Relaxed structures: PbSnO3/Ba0.5Sr0.5HfO3 on LaInO3(001)

Each layer is strained to the substrate's lattice, and an alloy is one ordered cell. In a superlattice, the layers' middles were held while the interfaces relaxed.

Bulk Ba0.5Sr0.5HfO3, strained in its (001) plane, started from a⁻a⁻c⁻ tilts (Ba0.5Sr0.5HfO3), relaxed in r2SCAN:
{"group": "P2/c", "cell": {"a": 5.839, "b": 5.839, "c": 8.295, "beta": 90.18}, "sites": [["Ba", "2f", 0.5, 0.4994, 0.75], ["Hf", "2c", 0, 0.5, 0], ["Hf", "2d", 0.5, 0, 0], ["O", "2e", 0, 0.4601, 0.25], ["O", "2f", 0.5, 0.0293, 0.25], ["O", "4g", 0.2208, 0.2209, 0.5176], ["O", "4g", 0.2725, 0.2727, 0.9842], ["Sr", "2e", 0, 0.004, 0.25]]}

A superlattice of the two layers (5 Ba, 11 Hf, 72 O, 13 Pb, 13 Sn and 6 Sr atoms), relaxed in r2SCAN:
120
Lattice="5.839 0 0 0 5.839 0 0 0 48.8137" pbc="T T T"
Sn 2.945 2.9 0.05
Hf 5.82 5.805 0.044
O 4.381 1.459 0.243
O 4.468 4.3 0.334
O 0.221 0.129 2.087
Sr 5.835 2.824 2.097
O 2.614 2.852 2.083
Ba 2.927 5.807 2.081
O 4.493 4.254 3.89
O 4.299 1.377 4.073
Hf 2.908 2.921 4.146
O 1.544 4.462 4.234
Hf 5.835 5.82 4.152
O 1.337 1.571 4.403
Ba 2.894 0.03 6.211
O 3.171 3.049 6.206
Sr 5.804 2.96 6.207
O 5.654 5.624 6.214
O 1.334 1.585 8
Hf 0 0 8.274
O 4.287 1.368 8.275
Hf 2.92 2.92 8.274
O 1.552 4.471 8.272
O 4.505 4.254 8.547
O 0.16 0.234 10.342
O 2.684 2.761 10.342
Sr 0.039 2.88 10.342
Ba 2.948 5.811 10.342
O 4.505 4.254 12.137
Hf 0 0 12.41
O 4.287 1.368 12.409
Hf 2.92 2.92 12.41
O 1.552 4.471 12.412
O 1.334 1.585 12.684
Ba 2.891 0.028 14.479
Sr 5.8 2.959 14.479
O 3.155 3.078 14.479
O 5.679 5.605 14.479
O 1.328 1.59 16.275
Hf 2.906 2.929 16.548
O 1.559 4.482 16.495
Hf 0 5.835 16.548
O 4.287 1.373 16.599
O 4.5 4.255 16.816
Ba 2.932 0 18.622
O 0.23 0.145 18.611
O 2.623 2.814 18.618
Sr 0.005 2.894 18.608
O 4.391 4.377 20.398
O 4.489 1.553 20.471
Hf 5.827 0.005 20.676
Hf 2.944 2.934 20.671
O 1.393 4.291 20.805
O 1.537 1.393 20.959
O 3.293 2.827 22.729
Sr 0.018 2.972 22.672
O 5.528 5.782 22.722
Pb 2.819 0.183 22.76
O 1.411 1.493 24.377
O 1.504 4.404 24.408
Sn 2.913 2.948 24.719
Sn 0.003 5.834 24.72
O 4.27 1.323 24.98
O 4.519 4.217 24.984
Pb 2.99 0.208 26.743
O 2.581 2.734 26.738
Pb 5.765 3.106 26.739
O 0.348 5.676 26.74
O 4.311 1.369 28.457
O 4.45 4.287 28.451
Sn 5.834 0.014 28.756
Sn 2.926 2.936 28.758
O 1.472 1.427 29.059
O 1.454 4.349 29.059
Pb 2.825 0.153 30.759
O 3.299 2.794 30.766
Pb 0.093 3.073 30.758
O 5.463 5.71 30.765
O 1.46 1.459 32.438
O 1.459 4.379 32.438
Sn 0 0 32.776
Sn 2.92 2.92 32.776
O 4.38 1.46 33.114
O 4.379 4.38 33.114
Pb 3.017 0.002 34.781
O 2.521 2.919 34.781
Pb 5.741 2.921 34.781
O 0.398 5.838 34.781
O 4.38 1.46 36.448
O 4.379 4.38 36.448
Sn 0 0 36.785
Sn 2.92 2.92 36.785
O 1.46 1.459 37.123
O 1.459 4.379 37.123
O 5.441 0.001 38.79
Pb 0.098 2.918 38.79
O 3.318 2.92 38.79
Pb 2.822 5.837 38.79
O 1.465 1.464 40.464
O 1.456 4.386 40.47
Sn 2.926 2.91 40.788
Sn 5.832 5.832 40.787
O 4.432 1.526 41.107
O 4.332 4.441 41.108
O 0.361 0.16 42.795
Pb 5.756 2.735 42.811
O 2.561 3.075 42.797
Pb 2.992 5.641 42.81
O 4.43 1.533 44.538
O 4.334 4.445 44.515
Sn 2.916 2.895 44.81
Sn 0.004 5.816 44.798
O 1.424 1.521 45.108
O 1.525 4.457 45.086
O 5.561 0.116 46.802
O 3.248 3.116 46.823
Pb 2.837 5.603 46.799
Pb 0.058 2.667 46.855
O 1.393 1.563 48.641
O 1.579 4.479 48.702
